Relaxed structures: Cmmm Nb5B6(010) on Cmcm VB(001)

5 cells of Nb5B6(010) on 4 of VB(001), with [100] along [100]; the film is strained by −3.0% and −3.8% in the plane and +1.8% along its normal. The learned potential PET-MAD placed the film on the substrate, for up to three pairs of terminations. DFT then relaxed up to 6 Å on each side of the interface, with the rest of the substrate held and the rest of the film rigid, and the same atoms of each slab alone.

The interface (92 B, 50 Nb and 32 V atoms), relaxed in r2SCAN+rVV10:
174
Lattice="3.0308 0 0 0 15.9985 0 0 0 48" pbc="T T F"
B 1.517 0.426 7.188
V 1.516 2.871 7.184
B 0.001 4.425 7.188
V 0 6.871 7.184
B 1.517 8.425 7.188
V 1.516 10.87 7.184
B 0.001 12.424 7.188
V 0 14.87 7.184
V 0.001 1.177 8.58
B 0.001 3.465 8.625
V 1.516 5.177 8.58
B 1.516 7.465 8.625
V 0.001 9.177 8.58
B 0.001 11.465 8.625
V 1.516 13.176 8.58
B 1.516 15.464 8.625
B 1.516 0.495 10.097
V 1.516 2.815 10.104
B 0.001 4.495 10.097
V 0 6.815 10.104
B 1.516 8.494 10.097
V 1.516 10.814 10.104
B 0.001 12.494 10.097
V 0 14.814 10.104
V 0.001 1.176 11.571
B 0 3.492 11.575
V 1.516 5.176 11.571
B 1.516 7.491 11.575
V 0.001 9.175 11.571
B 0 11.491 11.575
V 1.516 13.175 11.571
B 1.516 15.49 11.575
B 1.517 0.496 13.031
B 0.011 12.479 13.037
V 0.004 14.806 13.027
V 1.523 2.81 13.052
B 0.008 4.488 13.054
V 0.002 6.811 13.082
B 1.514 8.489 13.077
V 1.522 10.802 13.054
V 3.029 1.158 14.504
B 0.011 3.46 14.531
V 1.53 5.152 14.535
B 0.012 11.476 14.522
V 1.54 13.164 14.485
B 1.524 15.488 14.479
B 1.514 7.484 14.586
V 3.026 9.16 14.564
V 0.024 14.803 15.944
B 1.502 0.505 15.968
V 1.534 2.741 16.039
B 0.047 4.421 16.006
B 0.058 12.519 15.966
V 0.008 6.787 16.118
B 1.491 8.494 16.101
V 1.528 10.844 16.053
V 1.623 13.256 17.34
B 1.531 15.465 17.302
V 1.607 5.077 17.358
V 2.976 1.063 17.51
B 3.03 3.423 17.506
V 2.972 9.287 17.539
B 3.01 11.605 17.459
B 1.471 7.512 17.608
Nb 1.247 2.63 19.333
Nb 1.151 11.842 19.433
Nb 1.109 15.202 19.419
Nb 0.937 5.817 19.57
Nb 1.219 8.69 19.702
B 2.685 0.891 20.214
B 2.644 13.568 20.343
B 2.624 4.117 20.458
B 2.688 10.335 20.475
B 2.629 7.22 20.676
B 1.162 0.864 21.146
B 1.134 13.58 21.243
B 1.119 4.062 21.33
B 1.164 10.391 21.382
B 1.126 7.21 21.579
Nb 2.67 2.424 22.086
Nb 2.66 12.018 22.143
Nb 2.662 15.23 22.069
Nb 2.63 5.593 22.265
Nb 2.671 8.835 22.288
Nb 1.15 0.815 24.036
Nb 1.146 13.629 24.039
Nb 1.143 4 24.07
Nb 1.143 7.216 24.113
Nb 1.151 10.435 24.089
B 2.662 2.419 24.848
B 2.662 5.619 24.848
B 2.662 8.819 24.848
B 2.662 12.018 24.848
B 2.662 15.218 24.848
B 1.147 2.419 25.805
B 1.147 5.619 25.805
B 1.147 8.819 25.805
B 1.147 12.018 25.805
B 1.147 15.218 25.805
Nb 2.662 0.82 26.729
Nb 2.662 4.02 26.729
Nb 2.662 7.22 26.729
Nb 2.662 10.419 26.729
Nb 2.662 13.619 26.729
B 1.147 2.419 27.652
B 1.147 5.619 27.652
B 1.147 8.819 27.652
B 1.147 12.018 27.652
B 1.147 15.218 27.652
B 2.662 2.419 28.61
B 2.662 5.619 28.61
B 2.662 8.819 28.61
B 2.662 12.018 28.61
B 2.662 15.218 28.61
Nb 1.147 0.819 29.377
Nb 1.147 4.019 29.377
Nb 1.147 7.219 29.377
Nb 1.147 10.418 29.377
Nb 1.147 13.618 29.377
Nb 2.662 2.419 31.224
Nb 2.662 5.619 31.224
Nb 2.662 8.818 31.224
Nb 2.662 12.018 31.224
Nb 2.662 15.218 31.224
B 1.147 0.819 32.016
B 1.147 4.019 32.016
B 1.147 7.219 32.016
B 1.147 10.418 32.016
B 1.147 13.618 32.016
B 2.662 0.819 33.029
B 2.662 4.019 33.029
B 2.662 7.219 33.029
B 2.662 10.418 33.029
B 2.662 13.618 33.029
Nb 1.147 2.419 33.821
Nb 1.147 5.619 33.821
Nb 1.147 8.818 33.821
Nb 1.147 12.018 33.821
Nb 1.147 15.218 33.821
Nb 2.662 0.819 35.667
Nb 2.662 4.019 35.667
Nb 2.662 7.218 35.667
Nb 2.662 10.418 35.667
Nb 2.662 13.618 35.667
B 1.145 2.42 36.428
B 1.145 5.62 36.428
B 1.145 8.819 36.428
B 1.145 12.019 36.428
B 1.145 15.219 36.428
B 2.659 2.419 37.378
B 2.659 5.618 37.378
B 2.659 8.818 37.378
B 2.659 12.018 37.378
B 2.659 15.217 37.378
Nb 1.145 0.819 38.291
Nb 1.145 4.019 38.291
Nb 1.145 7.218 38.291
Nb 1.145 10.418 38.291
Nb 1.145 13.618 38.291
B 2.659 2.417 39.221
B 2.659 5.617 39.221
B 2.659 8.817 39.221
B 2.659 12.016 39.221
B 2.659 15.216 39.221
B 1.144 2.416 40.168
B 1.144 5.616 40.168
B 1.144 8.816 40.168
B 1.144 12.015 40.168
B 1.144 15.215 40.168
Nb 2.659 0.819 40.89
Nb 2.659 4.019 40.89
Nb 2.659 7.219 40.89
Nb 2.659 10.418 40.89
Nb 2.659 13.618 40.89

The strained slab of Cmmm Nb5B6(010) alone (60 B and 50 Nb atoms), relaxed in r2SCAN+rVV10:
110
Lattice="3.0308 0 0 0 15.9985 0 0 0 34.56" pbc="T T F"
Nb 1.357 2.19 6.586
Nb 1.357 5.389 6.586
Nb 1.357 8.589 6.586
Nb 1.357 11.789 6.586
Nb 1.357 14.988 6.586
B 2.872 0.59 7.417
B 2.872 3.789 7.418
B 2.872 6.989 7.417
B 2.872 10.189 7.418
B 2.872 13.389 7.417
B 1.357 0.59 8.32
B 1.357 3.789 8.32
B 1.357 6.989 8.319
B 1.357 10.189 8.32
B 1.357 13.389 8.32
Nb 2.872 2.189 9.172
Nb 2.872 5.389 9.172
Nb 2.872 8.589 9.172
Nb 2.872 11.789 9.172
Nb 2.872 14.988 9.172
Nb 1.357 0.59 11.085
Nb 1.357 3.789 11.085
Nb 1.357 6.989 11.085
Nb 1.357 10.189 11.085
Nb 1.357 13.389 11.085
B 2.872 2.19 11.849
B 2.872 5.389 11.849
B 2.872 8.589 11.849
B 2.872 11.789 11.849
B 2.872 14.988 11.849
B 1.357 2.189 12.806
B 1.357 5.389 12.806
B 1.357 8.589 12.806
B 1.357 11.789 12.806
B 1.357 14.988 12.806
Nb 2.873 0.59 13.729
Nb 2.873 3.79 13.729
Nb 2.873 6.99 13.729
Nb 2.873 10.19 13.729
Nb 2.873 13.389 13.729
B 1.357 2.19 14.652
B 1.357 5.389 14.652
B 1.357 8.589 14.652
B 1.357 11.789 14.652
B 1.357 14.988 14.652
B 2.873 2.189 15.61
B 2.873 5.389 15.61
B 2.873 8.589 15.61
B 2.873 11.789 15.61
B 2.873 14.988 15.61
Nb 1.357 0.589 16.378
Nb 1.357 3.789 16.378
Nb 1.357 6.989 16.378
Nb 1.357 10.188 16.378
Nb 1.357 13.388 16.378
Nb 2.873 2.189 18.225
Nb 2.873 5.389 18.225
Nb 2.873 8.589 18.225
Nb 2.873 11.788 18.225
Nb 2.873 14.988 18.225
B 1.357 0.59 19.016
B 1.357 3.789 19.016
B 1.357 6.989 19.016
B 1.357 10.189 19.016
B 1.357 13.389 19.016
B 2.873 0.59 20.029
B 2.873 3.789 20.029
B 2.873 6.989 20.029
B 2.873 10.189 20.029
B 2.873 13.388 20.029
Nb 1.357 2.189 20.821
Nb 1.357 5.389 20.821
Nb 1.357 8.589 20.821
Nb 1.357 11.788 20.821
Nb 1.357 14.988 20.821
Nb 2.872 0.589 22.668
Nb 2.872 3.789 22.668
Nb 2.872 6.989 22.668
Nb 2.872 10.188 22.668
Nb 2.872 13.388 22.668
B 1.356 2.19 23.428
B 1.356 5.39 23.428
B 1.356 8.59 23.428
B 1.356 11.79 23.428
B 1.356 14.989 23.428
B 2.87 2.189 24.379
B 2.87 5.389 24.379
B 2.87 8.588 24.379
B 2.87 11.788 24.379
B 2.87 14.988 24.379
Nb 1.355 0.589 25.292
Nb 1.355 3.789 25.292
Nb 1.355 6.989 25.292
Nb 1.355 10.188 25.292
Nb 1.355 13.388 25.292
B 2.869 2.188 26.221
B 2.869 5.387 26.221
B 2.869 8.587 26.221
B 2.869 11.787 26.221
B 2.869 14.986 26.221
B 1.354 2.187 27.168
B 1.354 5.386 27.168
B 1.354 8.586 27.168
B 1.354 11.786 27.168
B 1.354 14.985 27.168
Nb 2.869 0.589 27.891
Nb 2.869 3.789 27.891
Nb 2.869 6.989 27.891
Nb 2.869 10.189 27.891
Nb 2.869 13.388 27.891

The interface (92 B, 50 Nb and 32 V atoms), relaxed in r2SCAN+rVV10:
174
Lattice="3.0308 0 0 0 15.9985 0 0 0 48" pbc="T T F"
B 1.517 0.426 7.181
V 1.516 2.871 7.177
B 0.001 4.425 7.181
V 0 6.871 7.177
B 1.517 8.425 7.181
V 1.516 10.87 7.177
B 0.001 12.424 7.181
V 0 14.87 7.177
V 0.001 1.177 8.574
B 0.001 3.465 8.618
V 1.516 5.177 8.574
B 1.516 7.465 8.618
V 0.001 9.177 8.574
B 0.001 11.465 8.618
V 1.516 13.176 8.574
B 1.516 15.464 8.618
B 1.516 0.495 10.09
V 1.516 2.815 10.098
B 0.001 4.495 10.09
V 0 6.815 10.098
B 1.516 8.494 10.09
V 1.516 10.814 10.098
B 0.001 12.494 10.09
V 0 14.814 10.098
V 0.001 1.176 11.565
B 0 3.492 11.568
V 1.516 5.176 11.565
B 1.516 7.491 11.568
V 0.001 9.175 11.565
B 0 11.491 11.568
V 1.516 13.175 11.565
B 1.516 15.49 11.568
B 1.513 0.489 13.049
V 0 6.803 13.048
B 1.514 8.478 13.027
V 1.516 10.808 13.018
B 0 12.499 13.024
V 3.029 14.81 13.049
V 1.517 2.812 13.071
B 0.003 4.491 13.069
V 3.027 1.152 14.533
B 1.516 7.476 14.515
V 3.027 9.168 14.466
B 3.029 11.495 14.47
V 1.517 13.16 14.502
B 1.512 15.459 14.53
B 0.004 3.491 14.576
V 1.522 5.166 14.556
V 1.51 10.81 15.92
B 1.5 0.419 16.006
B 1.503 8.521 15.95
B 0.006 12.509 15.972
V 3.024 14.74 16.048
V 1.518 2.808 16.09
B 0.015 4.512 16.095
V 0.003 6.857 16.054
V 2.999 1.097 17.337
V 3.006 9.279 17.281
B 0 11.457 17.3
B 1.535 7.648 17.472
V 1.535 13.037 17.525
B 1.514 15.43 17.519
B 0.021 3.518 17.596
V 1.548 5.317 17.557
Nb 0.076 14.621 19.336
Nb 0.116 7.828 19.403
Nb 0.12 11.169 19.471
Nb 0.168 1.681 19.627
Nb 0.106 4.638 19.665
B 1.62 12.854 20.216
B 1.635 9.539 20.349
B 1.628 6.284 20.401
B 1.636 0.044 20.48
B 1.646 3.15 20.578
B 0.108 12.827 21.141
B 0.119 9.532 21.226
B 0.113 6.346 21.279
B 0.119 15.991 21.33
B 0.123 3.146 21.438
Nb 1.632 7.959 22.205
Nb 1.631 11.175 22.169
Nb 1.629 14.372 22.194
Nb 1.635 1.555 22.316
Nb 1.631 4.774 22.299
B 0.116 9.569 23.124
B 0.115 12.77 23.11
B 0.118 3.167 23.221
B 0.115 6.378 23.166
B 0.116 15.948 23.178
B 1.631 6.382 24.116
B 1.631 9.575 24.061
B 1.631 12.764 24.064
B 1.631 15.946 24.125
B 1.632 3.167 24.162
Nb 0.116 1.567 24.897
Nb 0.116 4.767 24.897
Nb 0.116 7.967 24.897
Nb 0.116 11.167 24.897
Nb 0.116 14.366 24.897
Nb 1.632 3.167 26.744
Nb 1.632 6.367 26.744
Nb 1.632 9.567 26.744
Nb 1.632 12.767 26.744
Nb 1.632 15.966 26.744
B 0.116 1.568 27.535
B 0.116 4.767 27.535
B 0.116 7.967 27.535
B 0.116 11.167 27.535
B 0.116 14.367 27.535
B 1.632 1.568 28.549
B 1.632 4.767 28.549
B 1.632 7.967 28.549
B 1.632 11.167 28.549
B 1.632 14.367 28.549
Nb 0.116 3.167 29.341
Nb 0.116 6.367 29.341
Nb 0.116 9.567 29.341
Nb 0.116 12.766 29.341
Nb 0.116 15.966 29.341
Nb 1.631 1.567 31.187
Nb 1.631 4.767 31.187
Nb 1.631 7.967 31.187
Nb 1.631 11.166 31.187
Nb 1.631 14.366 31.187
B 0.116 3.168 31.955
B 0.116 6.367 31.955
B 0.116 9.567 31.955
B 0.116 12.767 31.955
B 0.116 15.966 31.955
B 1.631 3.167 32.912
B 1.631 6.367 32.912
B 1.631 9.567 32.912
B 1.631 12.767 32.912
B 1.631 15.966 32.912
Nb 0.116 1.568 33.836
Nb 0.116 4.768 33.836
Nb 0.116 7.968 33.836
Nb 0.116 11.168 33.836
Nb 0.116 14.367 33.836
B 1.632 3.168 34.759
B 1.632 6.367 34.759
B 1.632 9.567 34.759
B 1.632 12.767 34.759
B 1.632 15.966 34.759
B 0.116 3.167 35.716
B 0.116 6.367 35.716
B 0.116 9.567 35.716
B 0.116 12.767 35.716
B 0.116 15.966 35.716
Nb 1.632 1.568 36.478
Nb 1.632 4.768 36.478
Nb 1.632 7.967 36.478
Nb 1.632 11.167 36.478
Nb 1.632 14.367 36.478
Nb 0.117 3.165 38.33
Nb 0.117 6.365 38.33
Nb 0.117 9.564 38.33
Nb 0.117 12.764 38.33
Nb 0.117 15.964 38.33
B 1.63 1.566 39.136
B 1.63 4.766 39.136
B 1.63 7.965 39.136
B 1.63 11.165 39.136
B 1.63 14.365 39.136
B 0.114 1.563 40.09
B 0.114 4.763 40.09
B 0.114 7.963 40.09
B 0.114 11.163 40.09
B 0.114 14.362 40.09
Nb 1.629 3.167 40.893
Nb 1.629 6.367 40.893
Nb 1.629 9.566 40.893
Nb 1.629 12.766 40.893
Nb 1.629 15.966 40.893

The strained slab of Cmmm Nb5B6(010) alone (60 B and 50 Nb atoms), relaxed in r2SCAN+rVV10:
110
Lattice="3.0308 0 0 0 15.9985 0 0 0 34.56" pbc="T T F"
Nb 0.123 1.455 6.602
Nb 0.123 4.655 6.602
Nb 0.123 7.854 6.602
Nb 0.123 11.054 6.602
Nb 0.123 14.254 6.602
B 1.638 3.055 7.372
B 1.638 6.255 7.372
B 1.638 9.454 7.372
B 1.638 12.654 7.372
B 1.638 15.854 7.372
B 0.123 3.055 8.27
B 0.123 6.255 8.27
B 0.123 9.454 8.27
B 0.123 12.654 8.27
B 0.123 15.854 8.27
Nb 1.638 1.455 9.23
Nb 1.638 4.655 9.23
Nb 1.638 7.855 9.23
Nb 1.638 11.054 9.23
Nb 1.638 14.254 9.23
B 0.123 3.055 10.155
B 0.123 6.255 10.155
B 0.123 9.454 10.155
B 0.123 12.654 10.155
B 0.123 15.854 10.155
B 1.638 3.055 11.095
B 1.638 6.255 11.095
B 1.638 9.454 11.095
B 1.638 12.654 11.095
B 1.638 15.854 11.095
Nb 0.123 1.455 11.895
Nb 0.123 4.655 11.895
Nb 0.123 7.855 11.895
Nb 0.123 11.054 11.895
Nb 0.123 14.254 11.895
Nb 1.639 3.055 13.742
Nb 1.639 6.255 13.742
Nb 1.639 9.454 13.742
Nb 1.639 12.654 13.742
Nb 1.639 15.854 13.742
B 0.123 1.456 14.533
B 0.123 4.655 14.533
B 0.123 7.855 14.533
B 0.123 11.055 14.533
B 0.123 14.254 14.533
B 1.639 1.455 15.546
B 1.639 4.655 15.546
B 1.639 7.855 15.546
B 1.639 11.055 15.546
B 1.639 14.254 15.546
Nb 0.123 3.055 16.338
Nb 0.123 6.255 16.338
Nb 0.123 9.454 16.338
Nb 0.123 12.654 16.338
Nb 0.123 15.854 16.338
Nb 1.638 1.455 18.185
Nb 1.638 4.655 18.185
Nb 1.638 7.854 18.185
Nb 1.638 11.054 18.185
Nb 1.638 14.254 18.185
B 0.123 3.055 18.953
B 0.123 6.255 18.953
B 0.123 9.455 18.953
B 0.123 12.654 18.953
B 0.123 15.854 18.953
B 1.638 3.055 19.91
B 1.638 6.255 19.91
B 1.638 9.455 19.91
B 1.638 12.654 19.91
B 1.638 15.854 19.91
Nb 0.123 1.456 20.833
Nb 0.123 4.656 20.833
Nb 0.123 7.855 20.833
Nb 0.123 11.055 20.833
Nb 0.123 14.255 20.833
B 1.639 3.055 21.756
B 1.639 6.255 21.756
B 1.639 9.455 21.756
B 1.639 12.654 21.756
B 1.639 15.854 21.756
B 0.123 3.055 22.714
B 0.123 6.255 22.714
B 0.123 9.455 22.714
B 0.123 12.654 22.714
B 0.123 15.854 22.714
Nb 1.639 1.456 23.476
Nb 1.639 4.655 23.476
Nb 1.639 7.855 23.476
Nb 1.639 11.055 23.476
Nb 1.639 14.254 23.476
Nb 0.124 3.053 25.328
Nb 0.124 6.253 25.328
Nb 0.124 9.452 25.328
Nb 0.124 12.652 25.328
Nb 0.124 15.851 25.328
B 1.637 1.454 26.133
B 1.637 4.654 26.133
B 1.637 7.853 26.133
B 1.637 11.053 26.133
B 1.637 14.253 26.133
B 0.121 1.451 27.088
B 0.121 4.651 27.088
B 0.121 7.851 27.088
B 0.121 11.05 27.088
B 0.121 14.25 27.088
Nb 1.635 3.055 27.89
Nb 1.635 6.254 27.89
Nb 1.635 9.454 27.89
Nb 1.635 12.654 27.89
Nb 1.635 15.853 27.89
